Relaxed point defects in CdMgSn2As4 (I-4)

Each is one defect in a periodic cell, named by the atoms that it adds and removes. Nearby atoms may have rearranged, and its site needn't be the most stable one. Unless it was free, the lattice is the bulk crystal's, which may come from another functional.

Sn in place of one Mg atom (As48Cd12Mg11Sn25, charge +2), relaxed in r2SCAN:
96
Lattice="-9.1772 -9.1772 -5.9827 9.1772 -9.1772 -5.9827 6.1181 -6.1181 11.9655" pbc="T T T"
As 1.544 -16.843 -10.494
Sn 0.002 -15.299 -8.973
As 1.55 -13.76 -7.453
Sn 6.115 -12.269 -5.998
Sn 0.062 -18.369 -5.948
Cd 3.111 -15.373 -5.925
Cd -3.107 -15.224 -5.927
Sn -0.051 -12.227 -5.946
As 4.613 -19.864 -4.476
As 4.598 -13.741 -4.46
As 7.635 -10.758 -4.477
As -4.627 -10.696 -4.476
As 1.523 -10.741 -4.475
As -1.5 -7.628 -4.472
As 4.589 -7.627 -4.476
As 1.521 -16.844 -4.426
As -1.524 -13.741 -4.427
Sn 6.107 -9.198 -3.053
Mg 3.082 -18.373 -2.977
Sn 0.005 -15.289 -2.95
Sn 6.121 -15.303 -2.99
Mg 9.176 -12.258 -2.989
Mg -3.081 -12.207 -2.977
Mg 3.077 -12.223 -2.975
Sn 0.003 -9.182 -2.99
Mg -3.034 -6.12 -3
Mg 3.04 -6.117 -2.996
Sn -6.098 -9.187 -2.921
As 1.567 -19.896 -1.498
As 4.566 -16.811 -1.51
As -4.559 -13.782 -1.519
As 1.57 -13.773 -1.505
As 7.658 -13.78 -1.516
As -1.54 -10.696 -1.516
As 4.605 -10.669 -1.501
As 10.686 -10.712 -1.508
As -4.535 -7.655 -1.512
As 1.555 -7.668 -1.523
As 7.634 -7.659 -1.469
As -1.535 -4.579 -1.521
As 4.543 -4.575 -1.508
Cd 6.194 -18.31 -0.053
Sn 3.076 -15.289 0.009
Sn 9.191 -15.28 -0.019
Cd 0.009 -12.235 0.001
Cd 6.127 -12.244 0.012
Sn -3.033 -9.186 0.008
Sn 3.059 -9.171 -0.003
Cd 0.009 -6.124 -0.007
Sn 3.036 -3.054 0.018
As 4.58 -19.872 1.469
As 1.576 -16.832 1.508
As 7.662 -16.776 1.509
As -1.528 -13.799 1.504
As 4.573 -13.78 1.527
As 10.692 -13.784 1.514
As 1.548 -10.682 1.508
As 7.667 -10.67 1.51
As -1.539 -7.66 1.511
As 4.58 -7.677 1.514
As 1.544 -4.58 1.52
Sn 9.19 -18.339 2.926
Mg 0.017 -15.307 2.978
Mg 6.124 -15.272 2.998
Mg 12.209 -15.325 2.978
Sn -3.049 -12.249 2.96
Sn 3.056 -12.224 2.996
Sn 9.191 -12.228 2.992
Mg 0.018 -9.16 2.974
Mg 6.124 -9.172 2.999
Sn 3.071 -6.116 2.997
Sn 3.047 -18.342 3.057
As 13.748 -13.77 4.427
As -1.508 -10.719 4.428
As 10.699 -16.87 4.476
As -1.494 -16.832 4.462
As 4.618 -16.824 4.477
As 1.5 -13.753 4.471
As 7.634 -13.731 4.465
As 4.614 -10.721 4.465
As 1.518 -7.632 4.465
As 7.634 -7.638 4.481
Sn 12.23 -12.301 5.947
Sn 0.015 -12.183 5.948
Cd 3.059 -15.271 5.994
Cd 9.156 -15.299 5.965
Sn 6.122 -12.227 5.984
Cd 3.08 -9.166 5.966
Cd 9.175 -9.187 5.993
Sn 6.119 -6.119 5.983
Cd 3.079 -3.078 5.993
As 1.533 -10.732 7.487
As 7.629 -10.722 7.503
As 4.606 -7.625 7.498
Sn 6.118 -9.168 8.975
Cd 6.054 -6.171 11.914

Mg in place of one Sn atom (As48Cd12Mg13Sn23, charge -2), relaxed in r2SCAN:
96
Lattice="-9.1772 -9.1772 -5.9827 9.1772 -9.1772 -5.9827 6.1181 -6.1181 11.9655" pbc="T T T"
As 1.526 -16.799 -10.442
Mg -0.008 -15.287 -8.941
As -1.495 -16.835 -7.456
As 1.498 -13.748 -7.456
Sn 0.069 -18.34 -5.952
Sn -0.082 -12.254 -5.956
Sn 6.094 -12.249 -5.968
Cd 3.045 -9.187 -5.956
Cd 9.166 -9.182 -5.979
Cd 3.01 -15.385 -5.941
Cd -3.021 -15.204 -5.95
As 4.608 -19.877 -4.461
As 4.569 -13.754 -4.468
As -4.615 -10.727 -4.474
As 1.496 -10.745 -4.474
As 7.616 -10.731 -4.464
As -1.517 -7.635 -4.467
As 4.611 -7.629 -4.462
As 1.48 -16.858 -4.419
As -1.487 -13.74 -4.422
Mg 3.043 -18.337 -3.037
Mg -0.004 -15.299 -2.989
Sn 6.086 -15.304 -2.985
Mg -3.047 -12.264 -3.035
Mg 9.169 -12.253 -3.006
Sn -6.13 -9.187 -2.992
Sn -0.008 -9.204 -2.985
Sn 6.141 -9.151 -2.959
Mg -3.062 -6.125 -2.995
Mg 3.049 -6.129 -2.99
Mg 3.03 -12.247 -2.94
As -1.564 -16.784 -1.56
As 1.553 -13.813 -1.563
As 1.542 -19.871 -1.504
As 4.544 -16.806 -1.499
As -4.557 -13.79 -1.501
As 7.655 -13.788 -1.519
As -1.549 -10.723 -1.502
As 4.57 -10.677 -1.522
As 10.672 -10.715 -1.539
As -4.566 -7.672 -1.529
As 1.544 -7.679 -1.517
As -1.562 -4.581 -1.504
As 4.558 -4.568 -1.542
Sn 3.047 -21.394 0
Cd 6.095 -18.353 -0.005
Sn 9.177 -15.293 0.001
Sn 3.035 -15.219 -0.025
Cd 0.083 -12.286 -0.036
Cd 6.113 -12.224 0.009
Sn -3.061 -9.196 -0.01
Sn 3.063 -9.175 0.016
Cd -0.005 -6.137 0.001
Sn 3.055 -3.065 -0.009
As 4.566 -19.903 1.531
As 1.539 -16.796 1.471
As 7.66 -16.808 1.513
As -1.548 -13.806 1.475
As 4.585 -13.782 1.535
As 10.681 -13.778 1.525
As 1.537 -10.676 1.535
As 7.662 -10.671 1.504
As -1.562 -7.674 1.52
As 4.596 -7.659 1.501
As 1.545 -4.583 1.508
Sn 9.15 -18.371 3.015
Sn 3.038 -18.319 2.975
Mg -0.008 -15.305 2.96
Mg 6.131 -15.28 2.993
Mg 12.213 -15.29 3.016
Sn -3.043 -12.267 2.968
Sn 3.052 -12.242 2.998
Sn 9.17 -12.205 2.997
Mg -0.011 -9.175 3.004
Mg 6.132 -9.162 3.034
Sn 3.082 -6.116 2.993
As 4.615 -16.821 4.436
As 10.709 -16.846 4.478
As 1.492 -13.765 4.464
As 7.641 -13.743 4.478
As 13.739 -13.743 4.474
As -1.524 -10.733 4.469
As 4.595 -10.727 4.469
As 1.512 -7.628 4.466
Cd 9.086 -9.135 5.944
Cd 3.059 -15.308 5.972
Sn -0.009 -12.246 5.983
Sn 6.111 -12.235 5.985
Cd 3.059 -9.177 5.996
Sn 6.13 -6.198 5.956
Cd 3.061 -3.065 5.97
As 1.499 -10.73 7.502
As 7.621 -10.737 7.515
As 4.573 -7.617 7.532
Sn 6.099 -9.179 8.98
As 7.66 -7.661 10.447
